Relaxed crystal structures

LaPtBi (F-43m), relaxed in r2SCAN+rVV10:
{"group": "F-43m", "cell": {"a": 6.903}, "sites": [["La", "4a", 0, 0, 0], ["Pt", "4c", 0.25, 0.25, 0.25], ["Bi", "4b", 0.5, 0.5, 0.5]]}

YbPtBi (F-43m), relaxed in r2SCAN+rVV10:
{"group": "F-43m", "cell": {"a": 6.671}, "sites": [["Yb", "4a", 0, 0, 0], ["Pt", "4c", 0.25, 0.25, 0.25], ["Bi", "4b", 0.5, 0.5, 0.5]]}

SrCaPt (F-43m), relaxed in r2SCAN+rVV10:
{"group": "F-43m", "cell": {"a": 7.115}, "sites": [["Ca", "4a", 0, 0, 0], ["Pt", "4c", 0.25, 0.25, 0.25], ["Sr", "4b", 0.5, 0.5, 0.5]]}

BaSrPt (F-43m), relaxed in r2SCAN+rVV10:
{"group": "F-43m", "cell": {"a": 7.481}, "sites": [["Ba", "4a", 0, 0, 0], ["Pt", "4c", 0.25, 0.25, 0.25], ["Sr", "4b", 0.5, 0.5, 0.5]]}

BaSrPt (F-43m), relaxed in r2SCAN:
{"group": "F-43m", "cell": {"a": 7.538}, "sites": [["Ba", "4a", 0, 0, 0], ["Pt", "4c", 0.25, 0.25, 0.25], ["Sr", "4b", 0.5, 0.5, 0.5]]}

RaBaPt (F-43m), relaxed in r2SCAN+rVV10:
{"group": "F-43m", "cell": {"a": 7.715}, "sites": [["Ba", "4a", 0, 0, 0], ["Pt", "4c", 0.25, 0.25, 0.25], ["Ra", "4b", 0.5, 0.5, 0.5]]}

PtPbBi (F-43m), relaxed in r2SCAN+rVV10:
{"group": "F-43m", "cell": {"a": 6.749}, "sites": [["Pb", "4a", 0, 0, 0], ["Pt", "4c", 0.25, 0.25, 0.25], ["Bi", "4b", 0.5, 0.5, 0.5]]}
